Relaxed structures from a DFT study of these cases:
- Cl in place of one Ti atom 4.2 Å below the Si-terminated C49-TiSi2(021) surface; axes a < c < b
- Cl in place of one Ti atom 4.5 Å below the Si-terminated C49-TiSi2(021) surface; axes a < c < b

They can include metastable forms, forms that only their symmetry keeps from distorting, and reference structures, such as a clean host or a free molecule. Many lattices were held, and may come from another functional. Learned potentials proposed many of the starting structures, and made any amorphous part.

A slab (1 Cl, 48 Si and 23 Ti atoms), relaxed in rev-vdW-DF2 with the first 24 atoms held:
72
Lattice="9.3262 0 0 -3.2944 8.7249 0 0 0 25.3" pbc="T T F"
Si 5.663 0.383 5.5
Si 7.674 3.291 5.5
Si 0.358 6.2 5.5
Si 3.088 2.163 5.871
Si 5.099 5.072 5.871
Si -2.217 7.98 5.871
Ti 8.273 0.728 6.526
Ti 0.958 3.636 6.526
Ti 2.968 6.545 6.526
Ti 5.544 2.615 6.798
Ti -1.771 5.523 6.798
Ti 0.239 8.431 6.798
Si 1.403 1.179 7.454
Si 3.414 4.087 7.454
Si 5.425 6.996 7.454
Si 6.144 0.051 7.824
Si 8.154 2.959 7.824
Si 0.839 5.868 7.824
Si 4.296 1.328 8.66
Si 6.307 4.237 8.66
Si -1.009 7.145 8.66
Si 9.037 0.2 9.031
Si 1.721 3.109 9.031
Si 3.732 6.017 9.031
Ti 6.912 1.671 9.694
Ti -0.405 4.578 9.704
Ti 1.605 7.485 9.694
Ti 2.177 0.647 10.011
Ti 4.185 3.551 10.011
Ti 6.193 6.464 10.008
Si 0.046 2.118 10.631
Si 2.056 5.026 10.632
Si 4.059 7.94 10.617
Si 4.787 0.989 11.002
Si 6.79 3.898 10.996
Si -0.521 6.812 10.996
Si 2.939 2.267 11.85
Si 4.961 5.161 11.863
Si -2.349 8.077 11.863
Si 7.666 1.154 12.205
Si 0.354 4.054 12.229
Si 2.355 6.963 12.205
Ti 5.554 2.595 12.881
Ti -1.775 5.525 12.853
Ti 0.261 8.429 12.881
Ti 4.829 7.407 13.089
Ti 0.795 1.584 13.153
Ti 2.821 4.513 13.153
Si 8.009 3.075 13.816
Si 0.68 5.963 13.816
Si 6.039 0.123 13.855
Si 3.416 1.936 14.168
Si 5.452 4.847 14.196
Si -1.881 7.728 14.197
Si 8.772 0.24 15.004
Si 1.587 3.202 14.998
Si 3.601 6.251 15.005
Si 6.315 2.104 15.452
Si -1.05 5.024 15.507
Si 0.989 7.892 15.454
Ti 2.098 0.661 15.953
Ti 4.144 3.619 15.954
Ti 6.1 6.528 16.007
Ti -0.519 2.494 16.306
Ti 1.504 5.422 16.306
Si 4.516 1.176 16.845
Si 6.665 3.953 17.009
Si -0.618 6.911 17.01
Si 8.902 0.064 17.308
Si 1.878 3 17.31
Si 3.812 6.189 17.309
Cl 5.247 0.672 18.733

A slab (1 Cl, 48 Si and 23 Ti atoms), relaxed in rev-vdW-DF2 with the first 24 atoms held:
72
Lattice="9.3262 0 0 -3.2944 8.7249 0 0 0 25.3" pbc="T T F"
Si 5.663 0.383 5.5
Si 7.674 3.291 5.5
Si 0.358 6.2 5.5
Si 3.088 2.163 5.871
Si 5.099 5.072 5.871
Si -2.217 7.98 5.871
Ti 8.273 0.728 6.526
Ti 0.958 3.636 6.526
Ti 2.968 6.545 6.526
Ti 5.544 2.615 6.798
Ti -1.771 5.523 6.798
Ti 0.239 8.431 6.798
Si 1.403 1.179 7.454
Si 3.414 4.087 7.454
Si 5.425 6.996 7.454
Si 6.144 0.051 7.824
Si 8.154 2.959 7.824
Si 0.839 5.868 7.824
Si 4.296 1.328 8.66
Si 6.307 4.237 8.66
Si -1.009 7.145 8.66
Si 9.037 0.2 9.031
Si 1.721 3.109 9.031
Si 3.732 6.017 9.031
Ti 6.914 1.667 9.697
Ti -0.403 4.579 9.703
Ti 1.606 7.49 9.698
Ti 2.176 0.647 9.996
Ti 4.188 3.561 10.003
Ti 6.193 6.455 10.011
Si 0.048 2.114 10.634
Si 2.062 5.028 10.63
Si 4.066 7.925 10.634
Si 4.785 0.999 10.995
Si 6.791 3.904 10.984
Si -0.52 6.815 10.99
Si 2.945 2.274 11.839
Si 5.002 5.133 11.943
Si -2.35 8.072 11.853
Si 7.669 1.137 12.224
Si 0.353 4.063 12.222
Si 2.346 6.953 12.226
Ti 5.558 2.629 12.847
Ti -1.767 5.519 12.849
Ti 0.228 8.451 12.85
Ti 0.811 1.589 13.126
Ti 2.797 4.511 13.127
Ti 4.827 7.397 13.125
Si 5.977 0.123 13.811
Si 8.018 3.047 13.795
Si 0.654 5.982 13.859
Si 3.487 1.956 14.157
Si -1.913 7.696 14.192
Si 5.638 4.875 14.375
Si 8.909 0.258 15.017
Si 1.599 3.228 14.976
Si 3.672 6.055 15.009
Si 6.294 2.038 15.403
Si -1.157 5.034 15.477
Si 0.95 7.933 15.468
Ti 2.151 0.765 15.889
Ti 4.145 3.585 16.012
Ti -0.539 2.505 16.26
Ti 1.423 5.446 16.344
Ti 3.507 8.291 16.291
Si -1.282 7.07 16.772
Si 4.696 1.071 17.022
Si 6.593 3.744 17.058
Si 1.816 3.03 17.291
Si 3.89 5.906 17.319
Si 5.996 8.575 17.312
Cl 0.145 6.316 18.373

A slab (1 Cl, 48 Si and 23 Ti atoms), relaxed in rev-vdW-DF2 with the first 24 atoms held:
72
Lattice="9.3262 0 0 -3.2944 8.7249 0 0 0 25.3" pbc="T T F"
Si 5.663 0.383 5.5
Si 7.674 3.291 5.5
Si 0.358 6.2 5.5
Si 3.088 2.163 5.871
Si 5.099 5.072 5.871
Si -2.217 7.98 5.871
Ti 8.273 0.728 6.526
Ti 0.958 3.636 6.526
Ti 2.968 6.545 6.526
Ti 5.544 2.615 6.798
Ti -1.771 5.523 6.798
Ti 0.239 8.431 6.798
Si 1.403 1.179 7.454
Si 3.414 4.087 7.454
Si 5.425 6.996 7.454
Si 6.144 0.051 7.824
Si 8.154 2.959 7.824
Si 0.839 5.868 7.824
Si 4.296 1.328 8.66
Si 6.307 4.237 8.66
Si -1.009 7.145 8.66
Si 9.037 0.2 9.031
Si 1.721 3.109 9.031
Si 3.732 6.017 9.031
Ti 6.913 1.668 9.728
Ti -0.429 4.594 9.705
Ti 1.609 7.485 9.729
Ti 2.177 0.655 10.021
Ti 4.178 3.549 10.021
Ti 6.182 6.472 9.993
Si 4.066 7.934 10.465
Si 0.078 2.139 10.618
Si 2.046 4.988 10.618
Si 4.766 1.004 11.031
Si 6.729 3.941 11.01
Si -0.581 6.853 11.01
Si 2.938 2.268 11.899
Si 4.921 5.255 11.902
Si -2.447 8.082 11.903
Si 7.673 1.447 12.206
Si 2.087 6.852 12.208
Si 0.289 4.099 12.256
Ti 5.505 2.649 12.924
Ti -1.83 5.563 12.89
Cl 4.133 7.899 12.892
Ti 0.195 8.456 12.924
Ti 0.779 1.651 13.177
Ti 2.753 4.507 13.176
Si 7.945 3.136 13.949
Si 0.598 6.001 13.948
Si 5.716 0.344 14.141
Si 5.385 4.901 14.235
Si -1.953 7.773 14.236
Si 3.392 1.954 14.261
Si 8.829 0.317 15.063
Si 1.548 3.23 15.077
Si 3.547 6.174 15.06
Si -1.134 5.082 15.553
Si 6.242 2.229 15.668
Si 0.845 7.915 15.67
Ti 2.031 0.741 16.07
Ti 4.047 3.656 16.068
Ti 6.035 6.574 16.102
Ti -0.587 2.597 16.384
Ti 1.385 5.449 16.384
Ti 3.402 8.394 16.451
Si 4.584 1.131 17.126
Si 6.63 4.105 17.181
Si -0.772 6.888 17.182
Si 9.117 0.211 17.389
Si 1.798 3.057 17.402
Si 3.749 5.939 17.387

A slab (1 Cl, 48 Si and 23 Ti atoms), relaxed in rev-vdW-DF2 with the first 24 atoms held:
72
Lattice="9.3262 0 0 -3.2944 8.7249 0 0 0 25.3" pbc="T T F"
Si 5.663 0.383 5.5
Si 7.674 3.291 5.5
Si 0.358 6.2 5.5
Si 3.088 2.163 5.871
Si 5.099 5.072 5.871
Si -2.217 7.98 5.871
Ti 8.273 0.728 6.526
Ti 0.958 3.636 6.526
Ti 2.968 6.545 6.526
Ti 5.544 2.615 6.798
Ti -1.771 5.523 6.798
Ti 0.239 8.431 6.798
Si 1.403 1.179 7.454
Si 3.414 4.087 7.454
Si 5.425 6.996 7.454
Si 6.144 0.051 7.824
Si 8.154 2.959 7.824
Si 0.839 5.868 7.824
Si 4.296 1.328 8.66
Si 6.307 4.237 8.66
Si -1.009 7.145 8.66
Si 9.037 0.2 9.031
Si 1.721 3.109 9.031
Si 3.732 6.017 9.031
Ti 6.921 1.672 9.7
Ti -0.411 4.583 9.699
Ti 1.607 7.477 9.7
Ti 2.177 0.637 10.018
Ti 4.194 3.555 10.018
Ti 6.194 6.464 10.015
Si 0.076 2.134 10.616
Si 2.052 4.992 10.616
Si 4.092 7.917 10.66
Si 4.785 0.991 10.98
Si 6.75 3.936 10.988
Si -0.571 6.837 10.988
Si 2.965 2.248 11.855
Si 4.951 5.278 11.96
Si -2.462 8.045 11.96
Si 7.733 1.239 12.163
Si 0.351 4.055 12.232
Si 2.299 6.869 12.162
Ti 5.584 2.617 12.843
Ti 0.252 8.393 12.843
Ti -1.751 5.509 12.868
Ti 0.876 1.598 13.156
Ti 2.836 4.432 13.156
Cl 4.174 7.86 13.737
Si 8.041 3.033 13.862
Si 0.729 5.947 13.862
Si 5.636 0.402 13.964
Si 3.465 1.903 14.198
Si 5.586 4.743 14.277
Si -1.737 7.64 14.277
Si 1.659 3.152 15.065
Si 9.215 0.251 15.159
Si 3.747 5.832 15.159
Si -0.977 4.974 15.507
Si 6.379 2.098 15.582
Si 1.018 7.833 15.581
Ti 2.273 0.673 16.128
Ti 4.195 3.452 16.128
Ti 6.234 6.436 16.169
Ti 3.583 8.269 16.19
Ti -0.474 2.483 16.305
Ti 1.531 5.383 16.305
Si 4.793 0.985 17.096
Si 6.792 3.964 17.131
Si -0.583 6.787 17.131
Si 1.885 2.995 17.396
Si 9.22 0.093 17.454
Si 3.897 5.883 17.454

A slab (1 Cl, 48 Si and 23 Ti atoms), relaxed in rev-vdW-DF2 with the first 24 atoms held:
72
Lattice="9.3262 0 0 -3.2944 8.7249 0 0 0 25.3" pbc="T T F"
Si 5.663 0.383 5.5
Si 7.674 3.291 5.5
Si 0.358 6.2 5.5
Si 3.088 2.163 5.871
Si 5.099 5.072 5.871
Si -2.217 7.98 5.871
Ti 8.273 0.728 6.526
Ti 0.958 3.636 6.526
Ti 2.968 6.545 6.526
Ti 5.544 2.615 6.798
Ti -1.771 5.523 6.798
Ti 0.239 8.431 6.798
Si 1.403 1.179 7.454
Si 3.414 4.087 7.454
Si 5.425 6.996 7.454
Si 6.144 0.051 7.824
Si 8.154 2.959 7.824
Si 0.839 5.868 7.824
Si 4.296 1.328 8.66
Si 6.307 4.237 8.66
Si -1.009 7.145 8.66
Si 9.037 0.2 9.031
Si 1.721 3.109 9.031
Si 3.732 6.017 9.031
Ti 6.887 1.668 9.691
Ti -0.411 4.602 9.692
Ti 1.606 7.486 9.693
Ti 2.164 0.653 9.994
Ti 4.197 3.572 9.967
Ti 6.184 6.445 9.967
Si 0.03 2.128 10.606
Si 2.061 5.027 10.626
Si 4.068 7.93 10.626
Si 4.72 0.939 11.044
Si 6.797 3.898 10.968
Si -0.495 6.886 11.044
Si 4.966 5.163 11.844
Si 2.998 2.327 11.855
Si -2.401 8.007 11.855
Si 7.665 1.133 12.218
Si 0.365 4.063 12.218
Si 2.254 7.039 12.238
Ti 5.6 2.627 12.829
Ti -1.764 5.467 12.828
Ti 0.78 1.61 13.062
Ti 2.846 4.51 13.139
Ti 4.829 7.378 13.139
Cl 2.684 0.294 13.51
Si 8.049 3.034 13.825
Si 6.059 0.11 13.854
Si 0.753 5.926 13.854
Si 5.498 4.796 14.193
Si 4.236 1.595 14.64
Si -1.281 7.107 14.639
Si 9.162 0.08 14.976
Si 1.878 3.034 14.976
Si 3.681 6.052 15.031
Si 6.507 2.078 15.596
Si -0.928 4.813 15.598
Si 1.126 7.82 15.869
Ti 2.25 0.594 15.977
Ti 4.27 3.586 16.112
Ti 6.197 6.373 16.111
Ti -0.351 2.392 16.266
Ti 1.57 5.287 16.276
Ti 3.651 8.298 16.276
Si 4.828 1.121 17.198
Si 6.799 3.897 17.165
Si -0.627 6.725 17.197
Si 9.283 0.044 17.328
Si 1.953 2.934 17.328
Si 3.917 5.89 17.366

A slab (1 Cl, 48 Si and 23 Ti atoms), relaxed in rev-vdW-DF2 with the first 24 atoms held:
72
Lattice="9.3262 0 0 -3.2944 8.7249 0 0 0 25.3" pbc="T T F"
Si 5.663 0.383 5.5
Si 7.674 3.291 5.5
Si 0.358 6.2 5.5
Si 3.088 2.163 5.871
Si 5.099 5.072 5.871
Si -2.217 7.98 5.871
Ti 8.273 0.728 6.526
Ti 0.958 3.636 6.526
Ti 2.968 6.545 6.526
Ti 5.544 2.615 6.798
Ti -1.771 5.523 6.798
Ti 0.239 8.431 6.798
Si 1.403 1.179 7.454
Si 3.414 4.087 7.454
Si 5.425 6.996 7.454
Si 6.144 0.051 7.824
Si 8.154 2.959 7.824
Si 0.839 5.868 7.824
Si 4.296 1.328 8.66
Si 6.307 4.237 8.66
Si -1.009 7.145 8.66
Si 9.037 0.2 9.031
Si 1.721 3.109 9.031
Si 3.732 6.017 9.031
Ti 6.883 1.686 9.689
Ti -0.43 4.598 9.689
Ti 1.601 7.49 9.683
Ti 2.173 0.647 10.003
Ti 4.171 3.561 9.991
Ti 6.184 6.473 9.991
Si 0.037 2.124 10.61
Si 2.036 5.023 10.604
Si 4.063 7.954 10.604
Si 6.752 3.929 10.977
Si 4.741 0.923 11.067
Si -0.473 6.871 11.067
Si 4.911 5.202 11.833
Si 2.936 2.247 11.858
Si -2.349 8.092 11.858
Si 2.339 6.98 12.124
Si 7.658 1.191 12.172
Si 0.308 4.048 12.172
Ti 5.518 2.665 12.833
Ti -1.827 5.53 12.833
Ti 0.76 1.624 13.15
Ti 2.773 4.571 13.117
Ti 4.746 7.425 13.117
Si 6.086 0.264 13.832
Si 7.957 3.096 13.821
Si 0.619 5.847 13.832
Cl 0.502 8.25 13.978
Si 3.344 2.049 14.149
Si -2.019 7.781 14.15
Si 5.399 4.865 14.188
Si 8.814 0.325 15.005
Si 1.526 3.274 15.005
Si 3.518 6.165 15.014
Si 6.204 2.127 15.467
Si -1.082 5.078 15.467
Ti 2.055 0.729 16.024
Ti 4.074 3.664 16.003
Ti 6.055 6.527 16.004
Ti -0.597 2.562 16.265
Ti 1.416 5.439 16.367
Ti 3.455 8.388 16.367
Si 0.905 7.971 16.787
Si 6.61 4.027 16.999
Si 9.148 0.169 17.321
Si 4.685 1.449 17.257
Si 1.79 3.015 17.321
Si 3.838 5.944 17.325
Si -0.984 6.74 17.256
